Relaxed crystal structures

Pd2V3TeS6 (P-62m), relaxed in r2SCAN:
{"group": "P-62m", "cell": {"a": 5.454, "c": 7.773}, "sites": [["Pd", "2c", "1/3", "2/3", 0], ["V", "3g", 0.3487, 0, 0.5], ["Te", "1a", 0, 0, 0], ["S", "2e", 0, 0, 0.3303], ["S", "4h", "1/3", "2/3", 0.3061]]}

LiVTe2 (C2/m), relaxed in r2SCAN:
{"group": "C2/m", "cell": {"a": 7.211, "b": 3.856, "c": 6.752, "beta": 90.09}, "sites": [["Li", "2a", 0, 0, 0], ["V", "2c", 0, 0, 0.5], ["Te", "4i", 0.3249, 0, 0.7311]]}

VTe2 (C2/m), relaxed in r2SCAN:
{"group": "C2/m", "cell": {"a": 6.218, "b": 3.804, "c": 7.035, "beta": 90.57}, "sites": [["V", "2a", 0, 0, 0], ["Te", "4i", 0.333, 0, 0.7592]]}

V5Te4 (C2/m), relaxed in r2SCAN:
{"group": "C2/m", "cell": {"a": 13.715, "b": 4.092, "c": 9.687, "beta": 131.98}, "sites": [["V", "2a", 0, 0, 0], ["V", "4i", 0.3199, 0, 0.7199], ["V", "4i", 0.4169, 0, 0.0721], ["Te", "4i", 0.0701, 0, 0.3452], ["Te", "4i", 0.2657, 0, 0.1842]]}

V5Te4 (C2/m), no spin, relaxed in r2SCAN:
{"group": "C2/m", "cell": {"a": 13.45, "b": 4.021, "c": 9.438, "beta": 132.78}, "sites": [["V", "2a", 0, 0, 0], ["V", "4i", 0.3321, 0, 0.7351], ["V", "4i", 0.4222, 0, 0.0675], ["Te", "4i", 0.0714, 0, 0.3506], ["Te", "4i", 0.269, 0, 0.1916]]}

LiCu3VTe4 (P-43m), relaxed in r2SCAN:
{"group": "P-43m", "cell": {"a": 6.073}, "sites": [["V", "1a", 0, 0, 0], ["Li", "1b", 0.5, 0.5, 0.5], ["Cu", "3d", 0.5, 0, 0], ["Te", "4e", 0.2441, 0.2441, 0.2441]]}

VTe2 (P-3m1), relaxed in PBEsol:
{"group": "P-3m1", "cell": {"a": 3.561, "c": 6.516}, "sites": [["V", "1a", 0, 0, 0], ["Te", "2d", "1/3", "2/3", 0.2613]]}

VTeSe (P3m1), relaxed in r2SCAN:
{"group": "P3m1", "cell": {"a": 3.58, "c": 6.644}, "sites": [["V", "1a", 0, 0, 0], ["Te", "1b", "1/3", "2/3", 0.2728], ["Se", "1c", "2/3", "1/3", 0.7911]]}

KV3Te3 (P-1), relaxed in r2SCAN:
{"group": "P-1", "cell": {"a": 4.624, "b": 9.678, "c": 9.717, "alpha": 60.16, "beta": 88.66, "gamma": 88.97}, "sites": [["K", "2i", 0.2479, 0.3239, 0.3363], ["V", "2i", 0.2384, 0.1496, 0.8188], ["V", "2i", 0.2387, 0.8122, 0.0366], ["V", "2i", 0.2833, 0.0286, 0.1173], ["Te", "2i", 0.2411, 0.9356, 0.7155], ["Te", "2i", 0.2556, 0.3593, 0.9348], ["Te", "2i", 0.2601, 0.7088, 0.3556]]}

FeVTe (F-43m), relaxed in PBEsol:
{"group": "F-43m", "cell": {"a": 5.743}, "sites": [["V", "4a", 0, 0, 0], ["Te", "4b", 0.5, 0.5, 0.5], ["Fe", "4c", 0.25, 0.25, 0.25]]}

V2SbTe (Pmm2), relaxed in PBEsol:
{"group": "Pmm2", "cell": {"a": 4.214, "b": 5.54, "c": 6.921}, "sites": [["V", "2g", 0, 0.2422, 0], ["V", "2h", 0.5, 0.2539, 0.4791], ["Sb", "1a", 0, 0, 0.3419], ["Sb", "1c", 0.5, 0, 0.8249], ["Te", "1b", 0, 0.5, 0.6536], ["Te", "1d", 0.5, 0.5, 0.1388]]}

V3Te (Pm-3n), relaxed in PBEsol:
{"group": "Pm-3n", "cell": {"a": 4.849}, "sites": [["Te", "2a", 0, 0, 0], ["V", "6c", 0.25, 0, 0.5]]}

VTe2 (R3m), relaxed in r2SCAN:
{"group": "R3m", "cell": {"a": 3.631, "c": 21.629}, "sites": [["V", "3a", 0, 0, 0], ["Te", "3a", 0, 0, 0.2534], ["Te", "3a", 0, 0, 0.4134]]}

V3Te2 (I4/mmm), relaxed in r2SCAN:
{"group": "I4/mmm", "cell": {"a": 3.381, "c": 18.345}, "sites": [["V", "2a", 0, 0, 0], ["V", "4e", 0, 0, 0.4206], ["Te", "4e", 0, 0, 0.1536]]}

VTeSe (P21/m), relaxed in r2SCAN:
{"group": "P2_1/m", "cell": {"a": 6.509, "b": 3.485, "c": 6.321, "beta": 89.71}, "sites": [["V", "2e", 0.2977, 0.25, -0.0088], ["Se", "2e", 0.575, 0.25, 0.2543], ["Te", "2e", 0.9335, 0.25, 0.7652]]}

VTeS (P21/m), relaxed in r2SCAN:
{"group": "P2_1/m", "cell": {"a": 6.403, "b": 3.273, "c": 6.833, "beta": 94.08}, "sites": [["V", "2e", 0.2997, 0.25, -0.0137], ["S", "2e", 0.5861, 0.25, 0.2207], ["Te", "2e", 0.914, 0.25, 0.7629]]}

VTeS (C2/m), relaxed in r2SCAN:
{"group": "C2/m", "cell": {"a": 14.024, "b": 3.272, "c": 6.394, "beta": 103.02}, "sites": [["V", "4i", 0.244, 0, 0.2972], ["S", "4i", 0.3596, 0, 0.6256], ["Te", "4i", 0.1306, 0, 0.8734]]}
